Relaxed crystal structures

GaSn2Bi (R3m), relaxed in r2SCAN+rVV10:
{"group": "R3m", "cell": {"a": 4.556, "c": 22.236}, "sites": [["Ga", "3a", 0, 0, 0], ["Sn", "3a", 0, 0, 0.119], ["Sn", "3a", 0, 0, 0.4962], ["Bi", "3a", 0, 0, 0.6272]]}

Ba2Ga7Sn (P-4m2), relaxed in r2SCAN+rVV10:
{"group": "P-4m2", "cell": {"a": 4.656, "c": 10.681}, "sites": [["Ba", "2g", 0, 0.5, 0.2404], ["Ga", "1a", 0, 0, 0], ["Ga", "1b", 0.5, 0.5, 0], ["Ga", "1c", 0.5, 0.5, 0.5], ["Ga", "2g", 0, 0.5, 0.6386], ["Ga", "2g", 0, 0.5, 0.8786], ["Sn", "1d", 0, 0, 0.5]]}

Ba2Ga7Sn (P4mm), relaxed in r2SCAN+rVV10:
{"group": "P4mm", "cell": {"a": 4.67, "c": 10.668}, "sites": [["Ba", "1a", 0, 0, 0], ["Ba", "1b", 0.5, 0.5, 0.4871], ["Ga", "1b", 0.5, 0.5, 0.1184], ["Ga", "2c", 0.5, 0, 0.2418], ["Ga", "1a", 0, 0, 0.3582], ["Sn", "1a", 0, 0, 0.6151], ["Ga", "2c", 0.5, 0, 0.758], ["Ga", "1b", 0.5, 0.5, 0.8768]]}

BaGa4 (I4/mmm), relaxed in r2SCAN+rVV10:
{"group": "I4/mmm", "cell": {"a": 4.548, "c": 10.628}, "sites": [["Ba", "2a", 0, 0, 0], ["Ga", "4d", 0, 0.5, 0.25], ["Ga", "4e", 0, 0, 0.3783]]}

PtGaSn (F-43m), relaxed in r2SCAN+rVV10:
{"group": "F-43m", "cell": {"a": 6.188}, "sites": [["Pt", "4a", 0, 0, 0], ["Ga", "4c", 0.25, 0.25, 0.25], ["Sn", "4d", 0.75, 0.75, 0.75]]}

PtGaSn (P4/nmm), relaxed in r2SCAN+rVV10:
{"group": "P4/nmm", "origin": 1, "cell": {"a": 4.405, "c": 6.097}, "sites": [["Ga", "2a", 0, 0, 0], ["Sn", "2b", 0, 0, 0.5], ["Pt", "2c", 0, 0.5, 0.2252]]}

Y2GaSn (Amm2), relaxed in r2SCAN+rVV10:
{"group": "Amm2", "cell": {"a": 4.13, "b": 4.448, "c": 11.079}, "sites": [["Y", "2a", 0, 0, 0.143], ["Ga", "2a", 0, 0, 0.4135], ["Sn", "2b", 0.5, 0, 0.5796], ["Y", "2b", 0.5, 0, 0.8642]]}
